Relaxed structures from a DFT study of the reaction Ge-S + HF → Ge-F + H-S of one molecule with one Ge-S bond in amorphous GeS2

They can include metastable forms, forms that only their symmetry keeps from distorting, and reference structures, such as a clean host or a free molecule. Many lattices were held, and may come from another functional. Learned potentials proposed many of the starting structures, and made any amorphous part.

A cell of the film with the gas or its products, at a minimum along the reaction's path (1 F, 34 Ge, 1 H and 68 S atoms), relaxed in r2SCAN+rVV10:
104
Lattice="14.9965 0.2922 0.1177 0.3114 13.8391 -0.1146 0.1406 -0.1104 13.7035" pbc="T T T"
S 11.957 0.363 0.212
Ge 11.651 5.296 0.349
S 3.314 3.685 0.427
F 4.511 11.251 0.361
Ge 1.678 1.701 0.525
S 12.526 10.438 0.524
S 1.503 10.047 0.645
S 6.169 5.627 0.829
S 8.578 1.96 0.903
S 3.102 13.871 1.131
S 9.618 5.563 1.168
Ge 12.38 12.436 1.43
Ge 14.937 4.915 1.463
Ge 10.413 0.965 1.702
S 15.027 2.728 1.915
Ge 4.811 4.34 2.03
Ge 9.316 3.625 2.198
S 12.96 5.592 2.154
S 4.866 8.866 2.205
S 14.365 12.671 2.454
S 1.47 5.68 2.581
Ge 5.959 6.987 2.629
S 10.524 12.814 2.602
S 5.196 2.263 2.724
S 6 12.277 2.755
S 14.246 8.867 2.891
S 8.293 9.324 2.851
S 11.101 2.61 3.047
Ge 6.272 10.165 3.349
S 7.873 7.499 3.702
S 8 4.343 3.83
S 4.583 5.656 3.803
Ge 14.311 10.914 3.825
Ge 0.359 7.054 3.958
Ge 6.7 2.625 4.337
S 7.867 0.749 4.537
Ge 6.575 13.07 4.761
S 1.08 11.139 4.916
S 12.376 11.14 4.872
S 12.149 7.285 5.187
S 2.057 7.679 5.256
S 13.905 6.336 5.506
S 6.02 10.067 5.581
S 4.679 13.75 5.73
S 7.525 11.425 5.931
Ge 12.413 9.318 6.142
S 1.351 1.376 6.237
S 5.911 3.361 6.295
Ge 1.089 9.393 6.286
S 9.483 3.041 6.525
S 12.875 2.541 6.594
S 10.427 9.828 7.015
S 2.843 4.563 7.224
S 9.394 6.289 7.518
S 14.178 9.295 7.534
Ge 7.56 2.618 7.597
Ge 14.574 1.617 7.735
S 2.598 10.208 7.675
Ge 11.079 2.299 7.875
Ge 2.25 2.524 7.932
Ge 5.08 0.099 7.955
S 14.458 13.31 8.066
S 7.276 0.488 8.155
S 10.505 0.255 8.464
Ge 9.926 8.247 8.46
S 4.616 7.279 8.903
S 5.303 11.975 8.904
S 3.876 1.552 9.133
Ge 3.048 5.702 9.125
S 0.435 2.591 9.233
Ge 2.885 8.655 9.246
S 7.988 8.86 9.321
Ge 9.279 5.041 9.361
S 1.304 7.075 9.425
S 7.46 3.77 9.504
Ge 12.678 13.502 9.457
S 11.227 3.861 9.558
S 11.672 7.946 9.796
S 12.396 11.471 10.194
Ge 14.801 11.224 10.302
S 8.612 12.314 10.715
S 12.946 1.385 10.809
S 3.321 4.223 10.776
Ge 6.347 12.37 10.878
S 3.011 10.045 10.986
Ge 8.316 10.152 11.104
S 9.034 5.899 11.409
Ge 10.907 2.305 11.574
Ge 10.567 7.501 11.657
S 6.172 10.245 11.716
S 14.842 8.962 11.926
S 1.757 1.39 12.106
S 5.328 0.168 12.206
S 14.995 12.554 12.299
Ge 2.009 8.774 12.507
Ge 3.349 13.174 12.473
S 9.644 9.283 12.636
Ge 2.569 5.143 12.675
S 0.375 4.974 12.853
S 3.489 7.14 12.94
S 12.459 3.423 12.975
S 12.23 7.115 13.041
Ge 14.716 10.708 13.409
H 5.338 10.837 13.467

A cell of the film with the gas or its products, at a minimum along the reaction's path (1 F, 34 Ge, 1 H and 68 S atoms), relaxed in r2SCAN+rVV10:
104
Lattice="14.9965 0.2922 0.1177 0.3114 13.8391 -0.1146 0.1406 -0.1104 13.7035" pbc="T T T"
S 11.997 0.355 0.239
S 3.27 3.658 0.445
Ge 11.651 5.284 0.356
Ge 1.55 1.746 0.554
S 1.608 10.056 0.642
S 12.637 10.44 0.574
S 6.136 5.606 0.766
S 8.586 1.911 0.927
S 2.995 13.849 0.918
S 9.597 5.536 1.133
Ge 14.905 4.95 1.537
Ge 12.447 12.44 1.47
Ge 10.442 0.949 1.723
S 14.991 2.767 2.045
Ge 4.798 4.328 2.006
Ge 9.312 3.606 2.195
S 12.916 5.627 2.19
S 4.816 8.892 2.182
Ge 5.928 6.995 2.538
S 14.434 12.699 2.488
S 1.474 5.681 2.635
S 10.582 12.804 2.638
S 5.179 2.254 2.726
S 8.252 9.351 2.785
S 5.894 12.271 2.808
S 14.332 8.899 2.932
S 11.098 2.612 3.064
Ge 6.239 10.155 3.352
S 7.847 7.508 3.602
S 7.978 4.325 3.818
S 4.588 5.674 3.759
Ge 14.388 10.947 3.867
Ge 0.41 7.078 4.019
Ge 6.674 2.612 4.351
S 7.801 0.713 4.587
Ge 6.499 13.046 4.825
S 12.449 11.172 4.903
S 1.16 11.169 4.955
S 12.198 7.317 5.234
S 2.115 7.699 5.306
S 13.95 6.36 5.556
S 6.014 10.007 5.584
S 7.495 11.391 5.943
S 4.618 13.658 5.86
S 1.24 1.417 6.146
Ge 12.466 9.352 6.176
S 5.851 3.335 6.303
Ge 1.15 9.422 6.326
S 12.752 2.537 6.574
S 9.399 3.028 6.569
S 10.473 9.87 7.018
S 2.8 4.581 7.196
S 9.301 6.353 7.516
S 14.234 9.335 7.568
Ge 14.486 1.639 7.672
Ge 7.486 2.634 7.655
S 2.655 10.222 7.726
Ge 2.156 2.542 7.847
Ge 11 2.296 7.916
S 14.419 13.334 8.031
Ge 5.018 0.084 8.081
S 7.205 0.513 8.284
S 10.457 0.242 8.525
Ge 9.927 8.294 8.459
S 4.63 7.223 8.875
S 3.712 1.551 9.126
Ge 3.028 5.686 9.119
S 0.343 2.639 9.15
S 7.998 9.06 9.249
S 5.273 12.02 9.164
Ge 2.94 8.636 9.265
Ge 9.23 5.103 9.359
S 1.319 7.095 9.445
S 7.4 3.841 9.53
Ge 12.671 13.509 9.463
S 11.162 3.884 9.575
S 11.721 7.835 9.68
S 12.465 11.48 10.232
Ge 14.867 11.286 10.322
S 12.922 1.407 10.802
S 3.251 4.202 10.773
S 3.17 9.978 11.018
Ge 6.096 12.719 11.164
Ge 8.149 9.894 11.317
S 9.001 6.039 11.381
S 8.227 12.13 11.429
Ge 10.886 2.301 11.6
Ge 10.667 7.514 11.601
S 14.9 9.017 11.93
S 5.156 0.794 12.012
S 1.469 1.671 12.134
S 6.464 8.773 12.208
Ge 3.206 13.545 12.168
F 5.295 11.589 12.28
S 15.055 12.606 12.337
S 10.007 9.454 12.439
Ge 2.072 8.759 12.504
Ge 2.526 5.109 12.692
S 0.331 5.025 12.931
S 12.443 3.378 13.026
S 12.321 7.04 12.97
S 3.481 7.08 12.99
H 6.116 9.759 13.054
Ge 14.811 10.748 13.435

A cell of the film after the reaction (1 F, 34 Ge, 1 H and 68 S atoms), relaxed in r2SCAN+rVV10:
104
Lattice="14.9965 0.2922 0.1177 0.3114 13.8391 -0.1146 0.1406 -0.1104 13.7035" pbc="T T T"
S 12.004 0.363 0.235
S 3.286 3.653 0.45
Ge 11.659 5.291 0.361
Ge 1.579 1.739 0.544
S 1.627 10.074 0.646
S 12.662 10.448 0.554
S 6.134 5.622 0.806
S 8.588 1.926 0.907
S 3.026 13.845 0.911
S 9.611 5.55 1.153
Ge 14.921 4.942 1.54
Ge 12.442 12.443 1.459
Ge 10.432 0.946 1.707
S 15.015 2.757 2.034
Ge 4.807 4.315 2.024
Ge 9.315 3.608 2.192
S 12.929 5.612 2.192
S 4.778 8.864 2.292
S 14.405 12.703 2.519
Ge 5.917 6.979 2.606
S 10.561 12.792 2.604
S 5.199 2.238 2.726
S 1.461 5.685 2.664
S 8.248 9.312 2.789
S 5.943 12.263 2.788
S 14.312 8.903 2.932
S 11.09 2.596 3.064
Ge 6.253 10.149 3.363
S 7.846 7.489 3.649
S 7.984 4.328 3.816
S 4.577 5.631 3.796
Ge 14.342 10.943 3.886
Ge 0.368 7.079 4.034
Ge 6.689 2.612 4.353
S 7.836 0.726 4.579
Ge 6.537 13.054 4.799
S 12.4 11.167 4.922
S 1.108 11.166 4.984
S 12.15 7.331 5.245
S 2.068 7.695 5.334
S 13.899 6.37 5.57
S 6.048 10.031 5.6
S 4.649 13.681 5.816
S 7.53 11.417 5.94
S 1.249 1.411 6.139
Ge 12.411 9.358 6.213
S 5.868 3.347 6.303
Ge 1.105 9.419 6.351
S 12.767 2.542 6.574
S 9.415 3.061 6.568
S 10.42 9.895 7.062
S 2.809 4.583 7.191
S 9.226 6.397 7.56
S 14.189 9.328 7.597
Ge 14.5 1.64 7.67
Ge 7.503 2.649 7.653
Ge 2.173 2.539 7.833
S 2.613 10.224 7.751
Ge 11.011 2.321 7.915
Ge 5.042 0.098 8.039
S 14.418 13.336 8.041
S 7.227 0.525 8.261
S 10.46 0.268 8.524
Ge 9.852 8.332 8.514
S 4.635 7.225 8.843
S 3.732 1.551 9.103
S 0.366 2.637 9.145
Ge 3.045 5.676 9.118
S 5.305 12.039 9.114
Ge 2.94 8.623 9.259
Ge 9.219 5.118 9.383
S 7.935 9.083 9.352
S 7.41 3.828 9.546
S 1.331 7.077 9.467
Ge 12.668 13.533 9.468
S 11.173 3.919 9.565
S 11.671 7.871 9.699
S 12.454 11.507 10.244
Ge 14.851 11.318 10.305
S 12.927 1.43 10.801
S 3.289 4.202 10.778
S 3.237 9.937 11.031
Ge 6.148 12.741 11.111
S 9.003 6.02 11.419
Ge 8.165 9.936 11.416
S 8.286 12.179 11.373
Ge 10.887 2.332 11.588
Ge 10.655 7.511 11.63
S 14.934 9.015 11.936
S 5.182 0.792 12
H 5.593 9.244 11.976
S 1.503 1.665 12.124
F 5.346 11.554 12.157
Ge 3.242 13.535 12.158
S 15.075 12.62 12.328
Ge 2.092 8.751 12.525
S 10.016 9.44 12.515
Ge 2.548 5.105 12.696
S 6.688 8.904 12.687
S 0.352 5.027 12.934
S 12.443 3.383 13.03
S 12.337 7.037 12.963
S 3.498 7.074 13.028
Ge 14.837 10.76 13.424

A cell of the film after the gas was taken out (34 Ge and 68 S atoms), relaxed in r2SCAN+rVV10:
102
Lattice="14.9965 0.2922 0.1177 0.3114 13.8391 -0.1146 0.1406 -0.1104 13.7035" pbc="T T T"
S 11.935 0.355 0.19
S 3.333 3.691 0.42
Ge 11.657 5.282 0.351
Ge 1.741 1.672 0.529
S 12.541 10.427 0.469
S 1.532 10.011 0.628
S 6.203 5.61 0.771
S 8.55 1.957 0.885
S 3.214 13.881 1.148
S 9.633 5.549 1.185
Ge 12.355 12.415 1.388
Ge 14.947 4.863 1.46
Ge 10.375 0.935 1.675
S 15.058 2.669 1.893
Ge 4.828 4.378 2.012
S 4.977 8.939 2.063
Ge 9.307 3.605 2.195
S 12.971 5.529 2.159
Ge 6.011 7.028 2.525
S 14.313 12.646 2.462
S 10.475 12.765 2.536
S 1.446 5.644 2.604
S 6.083 12.301 2.705
S 5.171 2.31 2.76
S 8.391 9.336 2.83
S 14.205 8.839 2.867
S 11.07 2.557 3.046
Ge 6.368 10.187 3.285
S 7.909 7.511 3.642
S 4.603 5.76 3.732
S 8.001 4.359 3.822
Ge 14.24 10.88 3.822
Ge 0.297 7.023 3.954
Ge 6.695 2.656 4.357
S 7.866 0.78 4.535
Ge 6.586 13.086 4.745
S 1.003 11.113 4.918
S 12.298 11.096 4.864
S 12.084 7.263 5.189
S 1.993 7.657 5.253
S 13.841 6.318 5.51
S 6.062 10.065 5.508
S 4.692 13.716 5.743
S 7.55 11.434 5.893
S 1.341 1.341 6.228
Ge 12.336 9.292 6.163
S 5.91 3.374 6.319
Ge 1.026 9.369 6.287
S 9.48 3.071 6.537
S 12.88 2.554 6.6
S 10.363 9.832 7.059
S 2.815 4.539 7.197
S 14.117 9.27 7.543
Ge 7.566 2.621 7.613
S 9.303 6.333 7.585
Ge 14.569 1.601 7.732
S 2.555 10.185 7.657
Ge 11.081 2.327 7.879
Ge 2.252 2.494 7.912
Ge 5.108 0.068 7.975
S 7.3 0.481 8.146
S 14.439 13.296 8.056
S 10.502 0.282 8.468
Ge 9.83 8.287 8.541
S 4.594 7.251 8.844
S 5.344 11.986 8.997
S 3.895 1.55 9.111
Ge 3.03 5.676 9.096
S 0.45 2.557 9.233
Ge 2.87 8.628 9.218
Ge 9.255 5.05 9.404
S 1.29 7.048 9.418
S 7.903 8.89 9.443
S 7.466 3.736 9.541
Ge 12.671 13.512 9.457
S 11.226 3.894 9.56
S 11.599 7.987 9.844
S 12.396 11.487 10.212
Ge 14.801 11.235 10.283
S 8.68 12.33 10.715
S 12.949 1.396 10.8
S 3.319 4.204 10.754
S 3.061 10.003 10.959
Ge 6.43 12.466 10.956
Ge 8.264 10.197 11.22
S 9.018 5.879 11.462
Ge 10.91 2.32 11.562
Ge 10.525 7.511 11.714
S 14.855 8.951 11.911
S 6.231 10.491 12.05
S 5.399 0.369 12.145
S 1.832 1.331 12.106
S 15.048 12.549 12.288
Ge 2.024 8.753 12.472
Ge 3.526 13.222 12.466
Ge 2.573 5.123 12.656
S 9.591 9.26 12.729
S 0.381 4.928 12.849
S 3.496 7.115 12.919
S 12.463 3.414 12.973
S 12.225 7.109 13.057
Ge 14.744 10.704 13.391
